Relaxed structures: P-6m2 GaSe(0001) on I41/amd TiO2(101)

6 cells of GaSe(0001) on 4 of TiO2(101), with [1-210] along [010]; the film is strained by +4.9% and +0.7% in the plane and −1.6% along its normal. The learned potential PET-MAD placed the film on the substrate, for up to three pairs of terminations. DFT then relaxed up to 6 Å on each side of the interface, with the rest of the substrate held and the rest of the film rigid, and the same atoms of each slab alone.

The strained slab of P-6m2 GaSe(0001) alone (48 Ga and 48 Se atoms), relaxed in r2SCAN+rVV10:
96
Lattice="3.7853 0 0 0 20.4832 0 0 0 43.2" pbc="T T F"
Se 2.835 2.456 7.429
Se 0.942 5.87 7.429
Se 2.835 9.284 7.429
Se 0.942 12.698 7.429
Se 2.835 16.112 7.429
Se 0.942 19.526 7.429
Ga 2.834 0.201 8.544
Ga 0.941 3.615 8.544
Ga 2.834 7.029 8.544
Ga 0.941 10.443 8.544
Ga 2.834 13.857 8.544
Ga 0.941 17.27 8.544
Ga 2.832 0.201 10.987
Ga 0.939 3.615 10.987
Ga 2.832 7.029 10.987
Ga 0.939 10.443 10.987
Ga 2.832 13.857 10.987
Ga 0.939 17.27 10.987
Se 2.833 2.456 12.102
Se 0.94 5.87 12.102
Se 2.833 9.284 12.102
Se 0.94 12.697 12.102
Se 2.833 16.111 12.102
Se 0.94 19.525 12.102
Se 0.937 1.303 15.328
Se 2.829 4.717 15.328
Se 0.937 8.131 15.328
Se 2.829 11.544 15.328
Se 0.937 14.958 15.328
Se 2.829 18.372 15.328
Ga 2.828 2.463 16.442
Ga 0.936 5.877 16.442
Ga 2.828 9.291 16.442
Ga 0.936 12.705 16.442
Ga 2.828 16.119 16.442
Ga 0.936 19.532 16.442
Ga 2.831 2.46 18.877
Ga 0.939 5.874 18.877
Ga 2.831 9.287 18.877
Ga 0.939 12.701 18.877
Ga 2.831 16.115 18.877
Ga 0.939 19.529 18.877
Se 0.938 1.3 19.991
Se 2.83 4.714 19.991
Se 0.938 8.128 19.991
Se 2.83 11.542 19.991
Se 0.938 14.956 19.991
Se 2.83 18.369 19.991
Se 2.832 2.458 23.213
Se 0.939 5.872 23.213
Se 2.832 9.286 23.213
Se 0.939 12.7 23.213
Se 2.832 16.114 23.213
Se 0.939 19.528 23.213
Ga 2.83 0.203 24.326
Ga 0.938 3.617 24.326
Ga 2.83 7.03 24.326
Ga 0.938 10.444 24.326
Ga 2.83 13.858 24.326
Ga 0.938 17.272 24.326
Ga 2.833 0.2 26.759
Ga 0.94 3.613 26.759
Ga 2.833 7.027 26.759
Ga 0.94 10.441 26.759
Ga 2.833 13.855 26.759
Ga 0.94 17.269 26.759
Se 2.833 2.456 27.871
Se 0.94 5.87 27.871
Se 2.833 9.284 27.871
Se 0.94 12.697 27.871
Se 2.833 16.111 27.871
Se 0.94 19.525 27.871
Se 0.937 1.303 31.098
Se 2.829 4.717 31.098
Se 0.937 8.131 31.098
Se 2.829 11.544 31.098
Se 0.937 14.958 31.098
Se 2.829 18.372 31.098
Ga 2.829 2.463 32.211
Ga 0.937 5.877 32.211
Ga 2.829 9.29 32.211
Ga 0.937 12.704 32.211
Ga 2.829 16.118 32.211
Ga 0.937 19.532 32.211
Ga 2.83 2.461 34.655
Ga 0.938 5.874 34.655
Ga 2.83 9.288 34.655
Ga 0.938 12.702 34.655
Ga 2.83 16.116 34.655
Ga 0.938 19.53 34.655
Se 0.938 1.302 35.771
Se 2.831 4.716 35.771
Se 0.938 8.13 35.771
Se 2.831 11.544 35.771
Se 0.938 14.958 35.771
Se 2.831 18.372 35.771

The interface (48 Ga, 96 O, 48 Se and 48 Ti atoms), relaxed in r2SCAN+rVV10:
240
Lattice="3.7853 0 0 0 20.4832 0 0 0 64" pbc="T T F"
O 3.781 0.949 6.54
O 1.888 6.07 6.54
O 3.781 11.191 6.54
O 1.888 16.312 6.54
O 1.89 3.062 7.173
O 3.783 8.183 7.173
O 1.89 13.304 7.173
O 3.783 18.425 7.173
Ti 3.782 2.561 7.395
Ti 1.889 7.681 7.395
Ti 3.782 12.802 7.395
Ti 1.889 17.923 7.395
O 3.782 4.516 7.945
O 1.89 9.637 7.945
O 3.782 14.757 7.945
O 1.89 19.878 7.945
Ti 1.884 4.893 7.963
Ti 3.777 10.013 7.963
Ti 1.884 15.134 7.963
Ti 3.777 20.255 7.963
O 3.784 1.625 8.904
O 1.891 6.746 8.904
O 3.784 11.867 8.904
O 1.891 16.988 8.904
O 1.891 4.502 10.002
O 3.784 9.622 10.002
O 1.891 14.743 10.002
O 3.784 19.864 10.002
Ti 0.004 1.138 10.799
Ti 1.897 6.258 10.799
Ti 0.004 11.379 10.799
Ti 1.897 16.5 10.799
O 1.893 1.54 10.925
O 0 6.661 10.925
O 1.893 11.782 10.925
O 0 16.902 10.925
O 0 3.019 11.48
O 1.893 8.14 11.48
O 0 13.26 11.48
O 1.893 18.381 11.48
Ti 1.893 3.386 11.626
Ti 0 8.506 11.626
Ti 1.893 13.627 11.626
Ti 0 18.748 11.626
O 0 0.109 12.36
O 1.893 5.229 12.36
O 0 10.35 12.36
O 1.893 15.471 12.36
O 1.893 3.053 13.531
O 0 8.174 13.531
O 1.893 13.295 13.531
O 0 18.415 13.531
Ti 1.893 4.897 14.264
Ti 0 10.018 14.264
Ti 1.893 15.138 14.264
Ti 0 20.259 14.264
O 1.893 0.143 14.41
O 0 5.264 14.41
O 1.893 10.385 14.41
O 0 15.505 14.41
O 0 1.62 14.998
O 1.893 6.74 14.998
O 0 11.861 14.998
O 1.893 16.982 14.998
Ti 1.893 1.986 15.144
Ti 0 7.107 15.144
Ti 1.893 12.228 15.144
Ti 0 17.349 15.144
O 1.893 3.83 15.877
O 0 8.951 15.877
O 1.893 14.072 15.877
O 0 19.193 15.877
O 1.893 1.654 17.048
O 0 6.775 17.048
O 1.893 11.896 17.048
O 0 17.016 17.048
Ti 1.893 3.498 17.782
Ti 0 8.619 17.782
Ti 1.893 13.739 17.782
Ti 0 18.86 17.782
O 0 3.865 17.927
O 1.893 8.985 17.927
O 0 14.106 17.927
O 1.893 19.227 17.927
O 0 0.221 18.515
O 1.893 5.341 18.515
O 0 10.462 18.515
O 1.893 15.583 18.515
Ti 1.893 0.588 18.661
Ti 0 5.708 18.661
Ti 1.893 10.829 18.661
Ti 0 15.95 18.661
O 1.893 2.431 19.394
O 0 7.552 19.394
O 1.893 12.673 19.394
O 0 17.794 19.394
O 1.893 0.255 20.566
O 0 5.376 20.566
O 1.893 10.497 20.566
O 0 15.617 20.566
Ti 1.893 2.099 21.299
Ti 0 7.219 21.299
Ti 1.893 12.34 21.299
Ti 0 17.461 21.299
O 3.783 2.451 21.421
O 1.895 7.577 21.427
O 0.002 12.695 21.423
O 1.891 17.817 21.427
O 1.891 3.937 22
O 0.003 9.057 22.018
O 1.894 14.179 22.006
O 3.782 19.299 22.01
Ti 3.784 4.338 22.122
Ti 1.896 9.468 22.14
Ti 0.002 14.582 22.127
Ti 1.889 19.708 22.132
O 1.881 0.984 22.927
O 3.784 6.101 22.919
O 1.904 11.226 22.928
O 0.001 16.341 22.922
O 0 3.851 24.011
O 1.903 8.985 24.045
O 0 14.093 24.022
O 1.882 19.226 24.03
Ti 3.78 5.751 24.927
Ti 0.003 15.978 24.936
Ti 1.865 0.611 24.954
O 3.76 0.987 24.989
O 1.894 6.122 24.972
Ti 1.919 10.855 24.959
O 0.023 11.231 24.987
O 1.89 16.346 24.982
Ti 3.76 2.951 25.54
Ti 1.905 8.069 25.577
Ti 0.024 13.187 25.553
Ti 1.879 18.302 25.552
O 0.012 7.56 25.746
O 3.772 17.798 25.72
O 1.866 2.437 25.751
O 1.917 12.677 25.762
O 3.738 4.573 26.354
O 1.92 9.689 26.402
O 0.042 14.806 26.375
O 1.862 19.914 26.388
Se 2.68 0.771 29.147
Se 2.589 7.552 29.106
Se 0.674 11.015 29.117
Se 0.762 17.803 29.121
Se 0.785 4.136 29.203
Se 2.57 14.391 29.168
Ga 0.698 8.745 30.203
Ga 2.654 18.985 30.222
Ga 0.782 1.89 30.288
Ga 2.664 5.307 30.266
Ga 2.572 12.142 30.26
Ga 0.691 15.548 30.255
Ga 0.735 1.901 32.704
Ga 2.629 5.324 32.694
Ga 0.726 8.732 32.665
Ga 2.618 12.145 32.69
Ga 0.725 15.563 32.687
Ga 2.627 18.973 32.673
Se 2.623 0.746 33.794
Se 0.731 4.16 33.794
Se 2.623 7.574 33.794
Se 0.731 10.988 33.794
Se 2.623 14.402 33.794
Se 0.731 17.815 33.794
Se 0.732 1.904 37.016
Se 2.625 5.318 37.016
Se 0.732 8.732 37.016
Se 2.625 12.146 37.016
Se 0.732 15.56 37.016
Se 2.625 18.974 37.016
Ga 2.624 3.063 38.128
Ga 0.731 6.476 38.128
Ga 2.624 9.89 38.128
Ga 0.731 13.304 38.128
Ga 2.624 16.718 38.128
Ga 0.731 20.132 38.128
Ga 2.626 3.059 40.562
Ga 0.733 6.473 40.562
Ga 2.626 9.887 40.562
Ga 0.733 13.301 40.562
Ga 2.626 16.715 40.562
Ga 0.733 20.129 40.562
Se 0.733 1.902 41.674
Se 2.626 5.316 41.674
Se 0.733 8.73 41.674
Se 2.626 12.144 41.674
Se 0.733 15.557 41.674
Se 2.626 18.971 41.674
Se 2.622 0.749 44.9
Se 0.73 4.163 44.9
Se 2.622 7.577 44.9
Se 0.73 10.991 44.9
Se 2.622 14.404 44.9
Se 0.73 17.818 44.9
Ga 0.729 1.909 46.014
Ga 2.621 5.323 46.014
Ga 0.729 8.737 46.014
Ga 2.621 12.151 46.014
Ga 0.729 15.565 46.014
Ga 2.621 18.978 46.014
Ga 0.732 1.906 48.449
Ga 2.624 5.32 48.449
Ga 0.732 8.733 48.449
Ga 2.624 12.147 48.449
Ga 0.732 15.561 48.449
Ga 2.624 18.975 48.449
Se 2.623 0.746 49.563
Se 0.731 4.16 49.563
Se 2.623 7.574 49.563
Se 0.731 10.988 49.563
Se 2.623 14.402 49.563
Se 0.731 17.815 49.563
Se 0.732 1.904 52.786
Se 2.625 5.318 52.786
Se 0.732 8.732 52.786
Se 2.625 12.146 52.786
Se 0.732 15.56 52.786
Se 2.625 18.974 52.786
Ga 2.624 3.064 53.899
Ga 0.732 6.478 53.899
Ga 2.624 9.892 53.899
Ga 0.732 13.305 53.899
Ga 2.624 16.719 53.899
Ga 0.732 20.133 53.899
Ga 2.626 3.064 56.343
Ga 0.734 6.478 56.343
Ga 2.626 9.891 56.343
Ga 0.734 13.305 56.343
Ga 2.626 16.719 56.343
Ga 0.734 20.133 56.343
Se 0.734 1.905 57.458
Se 2.627 5.319 57.458
Se 0.734 8.733 57.458
Se 2.627 12.147 57.458
Se 0.734 15.561 57.458
Se 2.627 18.975 57.458

The strained slab of P-6m2 GaSe(0001) alone (48 Ga and 48 Se atoms), relaxed in r2SCAN+rVV10:
96
Lattice="3.7853 0 0 0 20.4832 0 0 0 43.2" pbc="T T F"
Se 2.621 0.747 7.431
Se 0.728 4.161 7.431
Se 2.62 7.574 7.431
Se 0.727 10.987 7.431
Se 2.621 14.4 7.433
Se 0.729 17.816 7.434
Ga 0.728 1.905 8.547
Ga 2.62 5.319 8.546
Ga 0.727 8.732 8.547
Ga 2.619 12.144 8.547
Ga 0.728 15.559 8.548
Ga 2.62 18.975 8.548
Ga 0.726 1.906 10.99
Ga 2.619 5.321 10.99
Ga 0.727 8.734 10.99
Ga 2.619 12.148 10.989
Ga 0.726 15.562 10.991
Ga 2.619 18.976 10.991
Se 2.619 0.747 12.105
Se 0.727 4.161 12.105
Se 2.619 7.575 12.105
Se 0.727 10.989 12.105
Se 2.619 14.402 12.105
Se 0.727 17.816 12.105
Se 0.728 1.905 15.328
Se 2.621 5.319 15.328
Se 0.728 8.733 15.328
Se 2.621 12.147 15.328
Se 0.728 15.561 15.328
Se 2.621 18.974 15.328
Ga 2.619 3.064 16.44
Ga 0.727 6.477 16.44
Ga 2.619 9.891 16.44
Ga 0.727 13.305 16.44
Ga 2.619 16.719 16.44
Ga 0.727 20.133 16.44
Ga 2.622 3.06 18.873
Ga 0.729 6.474 18.873
Ga 2.622 9.888 18.873
Ga 0.729 13.302 18.873
Ga 2.622 16.716 18.873
Ga 0.729 20.13 18.873
Se 0.729 1.903 19.986
Se 2.622 5.317 19.986
Se 0.729 8.73 19.986
Se 2.622 12.144 19.986
Se 0.729 15.558 19.986
Se 2.622 18.972 19.986
Se 2.618 0.75 23.212
Se 0.726 4.164 23.212
Se 2.618 7.577 23.212
Se 0.726 10.991 23.212
Se 2.618 14.405 23.212
Se 0.726 17.819 23.212
Ga 0.725 1.91 24.326
Ga 2.617 5.324 24.326
Ga 0.725 8.738 24.326
Ga 2.617 12.152 24.326
Ga 0.725 15.565 24.326
Ga 2.617 18.979 24.326
Ga 0.727 1.907 26.761
Ga 2.62 5.32 26.761
Ga 0.727 8.734 26.761
Ga 2.62 12.148 26.761
Ga 0.727 15.562 26.761
Ga 2.62 18.976 26.761
Se 2.619 0.747 27.875
Se 0.727 4.161 27.875
Se 2.619 7.575 27.875
Se 0.727 10.989 27.875
Se 2.619 14.402 27.875
Se 0.727 17.816 27.875
Se 0.728 1.905 31.097
Se 2.621 5.319 31.097
Se 0.728 8.733 31.097
Se 2.621 12.147 31.097
Se 0.728 15.561 31.097
Se 2.621 18.974 31.097
Ga 2.62 3.065 32.211
Ga 0.728 6.479 32.211
Ga 2.62 9.892 32.211
Ga 0.728 13.306 32.211
Ga 2.62 16.72 32.211
Ga 0.728 20.134 32.211
Ga 2.622 3.065 34.654
Ga 0.729 6.478 34.654
Ga 2.622 9.892 34.654
Ga 0.729 13.306 34.654
Ga 2.622 16.72 34.654
Ga 0.729 20.134 34.654
Se 0.73 1.906 35.769
Se 2.623 5.32 35.769
Se 0.73 8.734 35.769
Se 2.623 12.148 35.769
Se 0.73 15.562 35.769
Se 2.623 18.976 35.769
